Relaxed structures from a DFT study of Al on Hf's site next to Al on Hf's site in HfO2 (P21/c)

They can include metastable forms, forms that only their symmetry keeps from distorting, and reference structures, such as a clean host or a free molecule. Many lattices were held, and may come from another functional. Learned potentials proposed many of the starting structures, and made any amorphous part.

A supercell with the defect (2 Al, 46 Hf and 96 O atoms), relaxed in r2SCAN:
144
Lattice="-4.2489 10.3633 -5.2169 4.2489 10.3633 5.2169 11.0918 -5.1816 -5.2374" pbc="T T T"
Hf 7.789 5.408 -9.01
O 6.202 6.387 -7.994
O 6.646 8.963 -7.74
O 6.639 3.153 -7.419
O 8.449 5.992 -7.052
O 8.463 11.208 -7.056
O 8.322 0.952 -6.996
O 3.432 5.982 -7.039
Hf 5.118 4.836 -6.777
Hf 5.094 10.124 -6.753
Hf 2.226 7.514 -6.323
Hf 7.302 7.517 -6.321
O 9.001 -1.696 -6.025
Al 7.499 2.323 -5.989
O 8.986 3.438 -5.98
O 3.881 3.469 -5.999
O 3.927 8.614 -6.041
O 9.017 8.627 -6.047
O -1.255 8.698 -5.993
O 10.869 -3.903 -5.39
O 5.866 1.28 -5.442
O 10.838 1.268 -5.354
O 5.743 6.413 -5.364
O 10.796 11.626 -5.365
O 0.631 6.439 -5.345
O 10.833 6.434 -5.35
O 0.626 11.619 -5.35
O 5.727 11.618 -5.347
O 6.275 3.919 -5.103
O 1.116 9.096 -5.115
O 6.236 9.111 -5.119
O 11.205 14.264 -5.027
O 8.084 12.107 -4.489
Al 9.571 13.222 -4.479
O 8.08 1.719 -4.36
O 2.952 6.88 -4.429
O 8.053 6.918 -4.422
O -2.167 12.067 -4.448
O 2.934 12.084 -4.419
Hf 9.783 -2.402 -4.154
Hf 4.7 2.797 -4.17
Hf 9.791 2.826 -4.123
Hf -0.444 7.993 -4.144
Hf 4.673 7.986 -4.143
Hf 9.768 8.028 -4.148
Hf -0.443 13.175 -4.137
Hf 4.653 13.174 -4.135
Hf 6.89 0.2 -3.714
Hf 11.989 0.202 -3.729
Hf 1.762 5.39 -3.695
Hf 6.879 5.396 -3.719
Hf 11.976 5.421 -3.716
Hf 1.755 10.578 -3.698
Hf 6.907 10.629 -3.734
Hf 11.953 10.708 -3.692
Hf 6.968 15.694 -3.711
O 8.748 14.594 -3.473
O 8.595 -0.9 -3.425
O 3.468 4.268 -3.411
O 8.608 4.338 -3.412
O -1.652 9.457 -3.394
O 3.475 9.483 -3.424
O 8.621 9.552 -3.416
O 3.47 14.672 -3.413
O 10.431 12.391 -3.049
O 5.32 1.313 -2.767
O 10.415 1.314 -2.74
O 0.177 6.524 -2.726
O 5.304 6.509 -2.736
O 10.424 6.581 -2.73
O 0.177 11.695 -2.728
O 5.307 11.695 -2.735
O 5.365 16.841 -2.733
O 5.789 -1.362 -2.488
O 5.798 3.837 -2.506
O 0.614 3.886 -2.498
O 10.904 3.868 -2.511
O 0.671 9.031 -2.497
O 5.801 9.031 -2.503
O 10.869 9.157 -2.474
O 0.675 14.217 -2.496
O 5.801 14.202 -2.505
O 7.617 0.84 -1.798
O 2.513 0.905 -1.83
O 2.508 6.054 -1.818
O 7.62 6.07 -1.809
O 12.724 6.082 -1.827
O 2.503 11.244 -1.808
O 7.631 11.27 -1.838
O 2.511 16.458 -1.82
Hf 4.218 -0.227 -1.534
Hf -0.99 5.032 -1.52
Hf 4.227 4.954 -1.537
Hf 9.33 4.98 -1.522
Hf -0.928 10.097 -1.498
Hf 4.224 10.148 -1.534
Hf 9.281 10.137 -1.459
Hf -0.9 15.33 -1.512
Hf 4.216 15.336 -1.536
Hf 1.313 2.413 -1.129
Hf 6.451 2.361 -1.103
Hf 11.528 2.355 -1.128
Hf 1.325 7.553 -1.096
Hf 6.421 7.551 -1.094
Hf 11.536 7.584 -1.097
Hf 1.305 12.741 -1.088
Hf 6.422 12.733 -1.087
Hf 1.279 17.929 -1.061
O 13.239 3.463 -0.892
O 3.034 3.479 -0.802
O 8.163 3.464 -0.815
O 3.044 8.642 -0.813
O 8.145 8.66 -0.783
O 3.027 13.846 -0.803
O 4.865 6.44 -0.12
O 10 6.433 -0.119
O 4.863 11.63 -0.116
O 0.227 3.931 0.105
O 5.362 3.923 0.106
O 10.482 3.914 0.102
O 0.251 9.109 0.116
O 5.353 9.107 0.119
O 10.45 9.085 0.138
O 0.236 14.313 0.133
O 5.347 14.287 0.114
O 2.064 6.899 0.801
O 7.193 6.885 0.787
O 12.319 6.877 0.774
O 7.233 12.028 0.762
O 2.052 12.113 0.809
O 2.097 17.257 0.768
Hf 3.776 8.002 1.089
Hf 8.914 7.951 1.114
Hf 3.753 13.213 1.091
Hf 6 5.409 1.522
Hf 6.009 10.59 1.52
O 2.607 4.294 1.795
O 2.61 9.524 1.784
O 7.714 9.458 1.816
O 2.546 14.745 1.808
O 4.428 6.525 2.492
O 4.438 11.725 2.474
O 4.907 9.05 2.753
Hf 3.337 10.163 3.7
